Relaxed point defects in AgYTe2 (C2/m)

Each is one defect in a periodic cell, named by the atoms that it adds and removes. Nearby atoms may have rearranged, and its site needn't be the most stable one. Unless it was free, the lattice is the bulk crystal's, which may come from another functional.

Ag in place of one Te atom (Ag13Te23Y12, charge -1), relaxed in r2SCAN+rVV10:
48
Lattice="4.7467 -6.6369 6.6909 4.7467 6.6369 6.6909 -11.5354 -6.6369 6.8694" pbc="T T T"
Ag -0.358 -0.005 3.032
Y -6.676 -4.435 4.935
Te -4.529 -2.166 4.916
Y 1.284 -2.061 4.908
Y 1.291 2.048 4.91
Te -0.665 -4.384 5.474
Ag -0.69 -0.003 5.827
Te 2.013 -6.632 7.933
Te -6.153 -4.405 8.031
Te 2.032 -2.298 7.957
Te 2.035 2.298 7.957
Y -0.063 -4.466 8.534
Te 5.897 -4.485 8.488
Te -2.153 -2.139 8.536
Te 5.877 -0.001 8.504
Te 5.9 4.482 8.481
Y -8.202 -6.639 8.638
Te -2.28 -6.638 8.609
Y 0.165 -0.002 8.665
Ag -3.703 -8.951 9.423
Ag -3.705 -4.331 9.421
Ag 4.44 -2.26 9.37
Ag -3.783 0.005 9.428
Ag 4.443 2.261 9.37
Ag -6.424 -8.87 10.835
Ag 1.871 -6.65 10.783
Ag -6.43 -4.415 10.834
Ag 1.677 -2.236 10.758
Ag 1.669 2.231 10.755
Te 0.221 -4.477 11.598
Y -1.93 -2.212 11.626
Y 6.149 -0.003 11.587
Te -8.035 -11.01 11.701
Te -7.938 -6.643 11.708
Y -1.991 -6.639 11.666
Te -8.032 -2.267 11.703
Te 0.252 -0.006 11.729
Te -4.016 -8.878 12.237
Te -4.016 -4.406 12.233
Te 4.088 -2.264 12.168
Te -4.005 -0.004 12.225
Te -1.405 -2.234 14.723
Te -1.47 -6.635 14.755
Te 2.599 -4.499 15.221
Y 4.686 -2.171 15.23
Y -3.524 -8.891 15.352
Y -3.526 -4.387 15.351
Ag -1.761 -6.636 17.593

Ag in place of one Te atom (Ag13Te23Y12, charge -3), relaxed in r2SCAN+rVV10:
48
Lattice="4.7467 -6.6369 6.6909 4.7467 6.6369 6.6909 -11.5354 -6.6369 6.8694" pbc="T T T"
Ag -0.26 0.002 2.722
Y 1.502 -2.193 4.829
Y 1.522 2.175 4.826
Te -4.566 -2.224 4.922
Y -6.776 -4.395 4.978
Ag 3.416 -0.024 5.008
Te -0.625 -4.416 5.497
Te -0.633 0 5.506
Te 2.039 -2.159 7.941
Te 2.048 2.157 7.94
Te 2.008 -6.629 8.006
Te -6.09 -4.443 7.957
Te 5.905 -4.415 8.447
Y -0.083 0.001 8.541
Te 6.003 -0.001 8.495
Te 5.902 4.416 8.45
Te -2.201 -6.643 8.602
Y -0.027 -4.408 8.55
Te -2.232 -2.22 8.589
Y -8.117 -6.635 8.962
Ag 4.458 -2.194 9.384
Ag 4.461 2.201 9.387
Ag -3.785 -8.843 9.477
Ag -3.771 -4.43 9.474
Ag -3.744 0.011 9.48
Ag 1.722 -2.208 10.748
Ag 1.716 2.196 10.745
Ag -6.691 -8.714 10.843
Ag 1.698 -6.637 10.798
Ag -6.728 -4.578 10.861
Te 0.172 -4.414 11.618
Te 0.16 -0.005 11.586
Y 6.186 -0.01 11.557
Y -2.015 -6.638 11.669
Y -2.043 -2.246 11.669
Te -7.959 -11.152 11.811
Te -7.937 -2.119 11.79
Te -4.117 -4.455 12.245
Te 4.129 -2.243 12.188
Te -4.106 -8.825 12.251
Te -4.003 -0.002 12.328
Te -1.346 -2.199 14.64
Te -1.427 -6.634 14.749
Y 4.734 -2.225 15.236
Te 2.52 -4.406 15.28
Y -3.398 -8.982 15.434
Y -3.403 -4.298 15.442
Ag -1.638 -6.618 17.557

Ag in place of one Te atom (Ag13Te23Y12, charge -2, atomic moments summing to 0.6 μB), relaxed in r2SCAN+rVV10:
48
Lattice="4.7467 -6.6369 6.6909 4.7467 6.6369 6.6909 -11.5354 -6.6369 6.8694" pbc="T T T"
Ag -0.292 0 2.692
Y 1.5 -2.217 4.845
Y 1.533 2.204 4.823
Te -4.561 -2.213 4.916
Y -6.768 -4.407 5
Ag 3.502 -0.021 5.015
Te -0.634 -4.409 5.495
Te -0.581 0.008 5.488
Te 2.029 -2.167 7.941
Te 2.036 2.16 7.933
Te 1.992 -6.632 7.989
Te -6.092 -4.417 7.989
Y -0.036 -4.409 8.547
Te 5.898 -4.423 8.454
Te 5.937 -0.006 8.474
Te 5.921 4.426 8.477
Te -2.207 -6.645 8.611
Te -2.226 -2.214 8.608
Y -0.079 0.002 8.562
Y -8.116 -6.61 8.942
Ag 4.44 -2.217 9.387
Ag 4.447 2.218 9.384
Ag -3.769 -8.851 9.482
Ag -3.751 -4.427 9.471
Ag -3.737 0.007 9.502
Ag 1.706 2.2 10.742
Ag 1.733 -6.641 10.8
Ag 1.718 -2.206 10.753
Ag -6.695 -8.758 10.862
Ag -6.74 -4.529 10.857
Y 6.168 -0.008 11.544
Te 0.185 -4.429 11.609
Te 0.173 -0.006 11.61
Te -7.954 -11.142 11.749
Y -2.023 -6.639 11.677
Y -2.019 -2.241 11.694
Te -7.941 -2.105 11.775
Te -4.122 -4.445 12.235
Te 4.129 -2.242 12.186
Te -4.107 -8.835 12.256
Te -3.997 -0.009 12.343
Te -1.413 -6.639 14.739
Te -1.375 -2.211 14.707
Y 4.721 -2.231 15.241
Te 2.521 -4.417 15.289
Y -3.42 -8.936 15.398
Y -3.438 -4.37 15.373
Ag -1.615 -6.622 17.545

Ag in place of one Y atom (Ag13Te24Y11, charge -2), relaxed in r2SCAN+rVV10:
48
Lattice="4.7467 -6.6369 6.6909 4.7467 6.6369 6.6909 -11.5354 -6.6369 6.8694" pbc="T T T"
Ag -0.389 0.006 2.669
Y 1.452 -2.161 4.8
Y 1.454 2.161 4.8
Te -4.595 -2.215 4.918
Y -6.786 -4.476 4.986
Te 3.603 -0.001 5.118
Te -0.629 -4.396 5.483
Te -0.637 -0.002 5.483
Te 1.941 -6.633 7.954
Te -6.162 -4.32 8.006
Te 1.959 -2.228 7.967
Te 1.958 2.236 7.967
Te 5.937 -4.476 8.511
Te 5.942 4.489 8.513
Te -2.279 -6.63 8.6
Y -0.105 -4.413 8.555
Te -2.23 -2.179 8.593
Y -0.046 0.003 8.567
Te 5.844 0.004 8.552
Ag -7.123 -6.632 9.243
Ag 4.426 -2.334 9.335
Ag 4.427 2.348 9.329
Ag -3.778 -8.888 9.409
Ag -3.783 -4.373 9.41
Ag -3.813 0 9.521
Ag 1.686 -6.636 10.769
Ag 1.706 -2.226 10.765
Ag 1.709 2.224 10.764
Ag -6.516 -8.871 10.883
Ag -6.518 -4.406 10.886
Te 0.152 -4.423 11.61
Te 0.197 -0.001 11.63
Y 6.116 -0.002 11.574
Te -7.987 -11.08 11.703
Y -2.015 -6.637 11.657
Te -7.984 -2.193 11.701
Y -2.036 -2.165 11.676
Te -4.054 -8.854 12.227
Te -4.054 -4.422 12.226
Te 4.115 -2.246 12.176
Te -4.049 -0.004 12.303
Te -1.481 -6.633 14.72
Te -1.416 -2.305 14.7
Y 4.636 -2.217 15.246
Y -3.551 -8.874 15.323
Te 2.511 -4.454 15.284
Y -3.55 -4.396 15.322
Ag -1.692 -6.632 17.535

Ag in place of one Y atom (Ag13Te24Y11, charge -1, atomic moments summing to 0.7 μB), relaxed in r2SCAN+rVV10:
48
Lattice="4.7467 -6.6369 6.6909 4.7467 6.6369 6.6909 -11.5354 -6.6369 6.8694" pbc="T T T"
Ag -0.398 -0.003 2.67
Y 1.447 -2.167 4.817
Y 1.448 2.168 4.818
Te -4.578 -2.216 4.914
Y -6.773 -4.464 4.961
Te 3.621 0.003 5.107
Te -0.63 -4.394 5.488
Te -0.632 0.001 5.487
Te 1.933 -6.631 7.96
Te -6.172 -4.332 7.999
Te 1.951 -2.237 7.972
Te 1.956 2.23 7.964
Te 5.947 -4.493 8.517
Te 5.828 0.001 8.548
Te 5.94 4.484 8.518
Te -2.288 -6.632 8.598
Y -0.115 -4.416 8.555
Te -2.257 -2.18 8.589
Y -0.057 0.003 8.559
Ag -7.124 -6.625 9.249
Ag 4.421 -2.352 9.324
Ag 4.419 2.346 9.334
Ag -3.786 -8.885 9.405
Ag -3.792 -4.383 9.408
Ag -3.817 0.003 9.538
Ag 1.695 -6.633 10.772
Ag 1.71 -2.222 10.765
Ag 1.719 2.221 10.759
Ag -6.512 -8.876 10.881
Ag -6.504 -4.403 10.885
Te 0.162 -4.423 11.618
Te 0.205 0.003 11.625
Y 6.117 0.001 11.581
Te -7.979 -11.081 11.704
Y -2.006 -6.639 11.658
Te -7.98 -2.19 11.697
Y -2.023 -2.162 11.667
Te -4.047 -8.847 12.225
Te -4.045 -4.41 12.226
Te 4.116 -2.24 12.17
Te -4.033 0.011 12.321
Te -1.477 -6.629 14.725
Te -1.424 -2.29 14.698
Y 4.633 -2.222 15.236
Y -3.564 -8.868 15.318
Te 2.492 -4.454 15.272
Y -3.563 -4.407 15.324
Ag -1.675 -6.637 17.547

Y in place of one Te atom (Ag12Te23Y13, charge +1), loosely relaxed in r2SCAN+rVV10:
48
Lattice="4.7467 -6.6369 6.6909 4.7467 6.6369 6.6909 -11.5354 -6.6369 6.8694" pbc="T T T"
Te -4.505 -2.137 4.728
Y 1.494 -2.27 4.796
Y 1.495 2.264 4.796
Y -6.645 -4.445 4.991
Te -0.649 -4.367 5.365
Ag -0.393 -0.004 5.63
Y -3.232 -0.003 6.578
Te 2.115 -6.637 7.76
Te 2.046 -2.283 7.863
Te 2.051 2.294 7.86
Te -6.078 -4.406 7.998
Y 0.012 -4.534 8.361
Te 5.944 -0.001 8.393
Te -2.248 -6.637 8.498
Te 5.913 -4.523 8.497
Te -2.121 -2.137 8.549
Te 5.911 4.525 8.497
Y 0.214 0.001 8.612
Y -8.157 -6.638 8.651
Ag 4.485 -2.249 9.252
Ag 4.488 2.249 9.25
Ag -3.659 -8.895 9.392
Ag -3.663 -4.378 9.391
Ag -3.779 0.014 9.591
Ag 2.434 -6.669 10.452
Ag 1.696 2.22 10.644
Ag 1.697 -2.235 10.65
Ag -6.431 -8.827 10.802
Ag -6.435 -4.456 10.801
Te 0.25 -4.516 11.42
Y 6.163 -0.002 11.467
Te -7.911 -11.064 11.629
Y -2.035 -6.641 11.568
Te -7.912 -2.215 11.631
Te 0.306 -0.007 11.644
Te -7.952 -6.642 11.72
Y -1.899 -2.204 11.681
Te 4.098 -2.273 12.057
Te -4.004 -8.896 12.169
Te -4.006 -4.388 12.168
Te -3.984 -0.005 12.284
Te -1.373 -6.64 14.65
Te -1.333 -2.232 14.69
Y 4.76 -2.102 15.049
Te 2.634 -4.499 15.236
Y -3.505 -8.937 15.253
Y -3.506 -4.342 15.252
Ag -1.668 -6.641 17.504

Y in place of one Te atom (Ag12Te23Y13, charge +3), relaxed in r2SCAN+rVV10:
48
Lattice="4.7467 -6.6369 6.6909 4.7467 6.6369 6.6909 -11.5354 -6.6369 6.8694" pbc="T T T"
Te -4.453 -2.114 4.733
Y 1.597 -2.322 4.8
Y 1.604 2.317 4.802
Y -6.657 -4.482 5.016
Te -0.613 -4.347 5.37
Ag -0.491 0.002 5.482
Te 2.216 -6.638 7.768
Te 2.027 -2.22 7.875
Te 2.021 2.218 7.877
Te -6.096 -4.416 7.992
Y 0.083 -4.547 8.322
Te -2.213 -6.634 8.452
Te 5.873 -4.541 8.541
Te -2.153 -2.145 8.546
Te 5.874 4.536 8.539
Y 0.136 -0.002 8.626
Y -8.172 -6.64 8.69
Ag 4.494 -2.23 9.237
Ag 4.49 2.224 9.237
Ag -3.687 -8.846 9.361
Ag -3.693 -4.431 9.364
Ag -3.743 0.002 9.655
Ag 2.113 -6.641 10.451
Ag 1.748 -2.201 10.665
Ag 1.748 2.196 10.665
Ag -6.417 -8.822 10.798
Ag -6.415 -4.463 10.801
Te 0.302 -4.529 11.427
Y -2.1 -6.638 11.49
Y 6.182 -0.002 11.458
Te -7.86 -11.083 11.616
Te -7.856 -2.194 11.611
Te 0.318 -0.004 11.634
Y -1.907 -2.163 11.708
Te -7.912 -6.642 11.755
Te -3.971 -8.92 12.146
Te 4.137 -2.295 12.058
Te -3.969 -4.359 12.151
Te -3.986 -0.007 12.33
Y 1.335 -6.645 13.379
Te -1.41 -6.643 14.669
Te -1.348 -2.227 14.683
Y 4.823 -2.09 15.009
Y -3.535 -8.957 15.238
Te 2.593 -4.499 15.235
Y -3.53 -4.325 15.242
Te -5.581 -6.638 15.254
Ag -1.609 -6.638 17.523

Y in place of one Te atom (Ag12Te23Y13, charge +5), loosely relaxed in r2SCAN+rVV10:
48
Lattice="4.7467 -6.6369 6.6909 4.7467 6.6369 6.6909 -11.5354 -6.6369 6.8694" pbc="T T T"
Ag -0.098 -0.004 1.371
Y 1.713 -2.384 4.905
Y 1.717 2.372 4.904
Te -4.473 -2.263 4.971
Y -6.669 -4.497 5.149
Te -0.566 -4.331 5.412
Te 2.004 -6.637 7.898
Te 2.053 -2.109 7.952
Te 2.053 2.116 7.954
Te -6.031 -4.428 8.103
Y 0.026 -4.308 8.348
Te -2.115 -6.636 8.612
Te 6.009 -4.399 8.628
Te -2.156 -2.091 8.593
Te 6.004 4.39 8.634
Y -8.117 -6.642 8.77
Y 0.137 0.003 8.893
Ag 4.51 -2.15 9.302
Ag 4.509 2.137 9.301
Ag -3.622 -8.853 9.462
Ag -3.614 -4.417 9.46
Ag -3.669 0.009 9.755
Ag 0.496 -6.638 10.184
Ag 1.781 -2.184 10.745
Ag 1.777 2.183 10.746
Ag -6.439 -8.813 10.882
Ag -6.442 -4.472 10.884
Y 6.184 -0.004 11.515
Te -7.795 -11.129 11.713
Y -2.225 -6.641 11.673
Te 0.286 -4.374 11.664
Te -7.792 -2.154 11.713
Te -7.922 -6.644 11.837
Y -1.919 -2.148 11.836
Te 0.374 -0.004 11.832
Te 4.183 -2.32 12.1
Te -4.015 -8.977 12.239
Te -4.015 -4.302 12.239
Te -3.997 -0.007 12.427
Y 1.319 -6.644 13.358
Te -1.32 -6.639 14.74
Te -1.29 -2.217 14.791
Y 4.768 -2.327 15.036
Y -3.401 -8.899 15.308
Te -5.502 -6.642 15.296
Te 2.59 -4.545 15.28
Y -3.405 -4.384 15.307
Ag -1.545 -6.64 17.558

Y in place of one Te atom (Ag12Te23Y13, charge -1), loosely relaxed in r2SCAN+rVV10:
48
Lattice="4.7467 -6.6369 6.6909 4.7467 6.6369 6.6909 -11.5354 -6.6369 6.8694" pbc="T T T"
Ag -2.171 -0.291 3.697
Te -4.606 -2.247 4.835
Y 1.398 -2.01 4.848
Y -6.697 -4.491 4.918
Y 1.54 2.106 4.865
Te -0.625 -4.359 5.37
Ag -0.396 0.082 5.648
Y -3.289 -0.051 6.468
Te 2.05 -6.574 7.757
Te 2.072 -2.318 7.894
Te 2.126 2.356 7.913
Te -6.065 -4.388 7.986
Y -0.06 -4.485 8.369
Te 5.944 -0.008 8.408
Te -2.268 -6.65 8.516
Te 5.951 -4.543 8.524
Te -2.159 -2.107 8.502
Y 0.194 0.011 8.495
Te 5.948 4.564 8.51
Y -8.109 -6.628 8.644
Ag 4.525 -2.271 9.292
Ag 4.562 2.283 9.275
Ag -3.636 -8.946 9.387
Ag -3.606 -4.333 9.417
Ag -3.833 0.093 9.568
Ag 1.706 2.222 10.649
Ag 1.709 -2.21 10.683
Ag -6.405 -8.902 10.753
Ag -6.41 -4.404 10.768
Te 0.238 -4.495 11.417
Y 6.148 -0.022 11.473
Te -8.03 -11.009 11.628
Y -2.037 -6.637 11.565
Te -7.934 -2.207 11.627
Y -1.902 -2.22 11.595
Te 0.288 -0.002 11.589
Te -7.774 -6.649 11.688
Te 4.124 -2.336 12.1
Te -4.014 -8.908 12.185
Te -4.018 -4.4 12.207
Te -4.008 -0.052 12.27
Te -1.413 -6.641 14.669
Te -1.33 -2.241 14.651
Y 4.783 -2.102 15.124
Te 2.613 -4.511 15.154
Y -3.509 -8.941 15.288
Y -3.514 -4.328 15.289
Ag -1.725 -6.574 17.551

Y in place of one Te atom (Ag12Te23Y13, charge +2, atomic moments summing to 0.6 μB), loosely relaxed in r2SCAN+rVV10:
48
Lattice="4.7467 -6.6369 6.6909 4.7467 6.6369 6.6909 -11.5354 -6.6369 6.8694" pbc="T T T"
Te -4.475 -2.13 4.731
Y 1.559 -2.304 4.798
Y 1.561 2.297 4.799
Y -6.654 -4.459 5.003
Te -0.629 -4.356 5.368
Ag -0.459 -0.004 5.505
Y -3.299 -0.003 6.643
Te 2.177 -6.634 7.764
Te 2.037 -2.244 7.867
Te 2.034 2.244 7.867
Te -6.086 -4.416 7.993
Y 0.05 -4.538 8.343
Te 5.953 -0.002 8.392
Te -2.222 -6.636 8.481
Te 5.898 -4.531 8.521
Te 5.895 4.527 8.521
Te -2.143 -2.158 8.557
Y 0.149 -0.002 8.595
Y -8.164 -6.64 8.672
Ag 4.491 -2.237 9.246
Ag 4.488 2.231 9.244
Ag -3.681 -8.858 9.384
Ag -3.685 -4.417 9.384
Ag -3.757 0.006 9.625
Ag 2.189 -6.64 10.456
Ag 1.727 -2.211 10.655
Ag 1.725 2.201 10.652
Ag -6.422 -8.823 10.799
Ag -6.422 -4.461 10.801
Te 0.273 -4.514 11.424
Y -2.055 -6.641 11.539
Y 6.174 -0.002 11.465
Te -7.877 -11.078 11.623
Te -7.875 -2.204 11.625
Te 0.304 -0.007 11.627
Te -7.928 -6.642 11.74
Y -1.909 -2.187 11.691
Te 4.12 -2.283 12.058
Te -3.988 -8.902 12.164
Te -3.989 -4.38 12.164
Te -3.987 -0.006 12.307
Te -1.384 -6.64 14.66
Te -1.339 -2.225 14.683
Y 4.795 -2.099 15.031
Y -3.513 -8.946 15.246
Te 2.607 -4.482 15.247
Y -3.511 -4.334 15.246
Ag -1.633 -6.641 17.511

Y in place of one Ag atom (Ag11Te24Y13, charge +2), loosely relaxed in r2SCAN+rVV10:
48
Lattice="4.7467 -6.6369 6.6909 4.7467 6.6369 6.6909 -11.5354 -6.6369 6.8694" pbc="T T T"
Y -0.385 0 2.433
Y -6.728 -4.438 5.002
Y 1.547 -2.298 4.987
Te -4.578 -2.223 4.955
Y 1.55 2.297 4.991
Te -0.613 -0.002 5.334
Te -0.631 -4.396 5.49
Te 1.748 -6.636 7.938
Te 1.945 -2.214 7.999
Te 1.944 2.215 7.999
Te -6.106 -4.358 8.069
Te 5.866 0.002 8.447
Te 6.01 4.376 8.547
Te -2.287 -6.637 8.58
Te 6.012 -4.372 8.553
Y -0.202 -4.35 8.599
Te -2.3 -2.171 8.597
Y -0.114 0 8.592
Y -7.979 -6.636 8.685
Ag 4.359 -2.183 9.392
Ag 4.358 2.186 9.389
Ag -3.718 -8.849 9.498
Ag -3.717 -4.427 9.498
Ag -3.729 0.002 9.574
Ag 1.604 -6.636 10.8
Ag 1.69 -2.222 10.809
Ag 1.687 2.218 10.809
Ag -6.44 -8.866 10.882
Ag -6.444 -4.408 10.882
Y 6.089 0.001 11.478
Y -2.004 -6.638 11.649
Te 0.166 -4.415 11.646
Te 0.199 -0.002 11.631
Te -7.917 -11.127 11.709
Y -1.984 -2.201 11.693
Te -7.918 -2.146 11.708
Te -7.904 -6.639 11.751
Te 4.117 -2.245 12.181
Te -4.031 -8.867 12.288
Te -4.033 -4.41 12.288
Te -4.023 -0.002 12.363
Te -1.324 -6.634 14.719
Te -1.362 -2.278 14.76
Y -3.384 -8.764 15.313
Y -3.385 -4.508 15.315
Te 2.45 -4.464 15.286
Y 4.545 -2.285 15.29
Ag -1.606 -6.637 17.517

Y in place of one Ag atom (Ag11Te24Y13, charge +1, atomic moments summing to 0.6 μB), loosely relaxed in r2SCAN+rVV10:
48
Lattice="4.7467 -6.6369 6.6909 4.7467 6.6369 6.6909 -11.5354 -6.6369 6.8694" pbc="T T T"
Y -0.296 0.002 2.416
Y -6.734 -4.439 5.021
Y 1.532 -2.317 4.966
Te -4.571 -2.217 4.957
Y 1.529 2.32 4.969
Te -0.598 -0.003 5.343
Te -0.64 -4.411 5.511
Te 1.791 -6.64 7.938
Te 1.958 -2.214 7.994
Te 1.958 2.214 7.994
Te -6.111 -4.386 8.073
Te 5.86 0.005 8.458
Te -2.272 -6.639 8.587
Y -0.175 -4.361 8.601
Te 6.004 -4.312 8.556
Te -2.282 -2.175 8.605
Y -0.1 0.001 8.577
Te 5.996 4.319 8.552
Y -8.12 -6.636 8.68
Ag 4.377 -2.168 9.41
Ag 4.373 2.175 9.414
Ag -3.722 -8.847 9.492
Ag -3.716 -4.426 9.487
Ag -3.738 0.004 9.552
Ag 1.639 -6.639 10.784
Ag 1.688 -2.223 10.799
Ag 1.694 2.221 10.8
Ag -6.457 -8.851 10.883
Ag -6.455 -4.423 10.878
Y 6.099 0 11.475
Te 0.177 -4.424 11.647
Te 0.199 0.001 11.62
Te -7.906 -11.126 11.727
Y -2.006 -6.64 11.656
Te -7.905 -2.151 11.731
Y -1.983 -2.201 11.711
Te -7.937 -6.636 11.754
Te 4.103 -2.23 12.199
Te -4.037 -8.863 12.282
Te -4.033 -4.416 12.279
Te -4.036 -0.005 12.331
Te -1.34 -6.632 14.709
Te -1.37 -2.249 14.766
Y -3.401 -8.782 15.325
Y -3.406 -4.485 15.325
Te 2.466 -4.459 15.295
Y 4.573 -2.278 15.292
Ag -1.63 -6.643 17.497
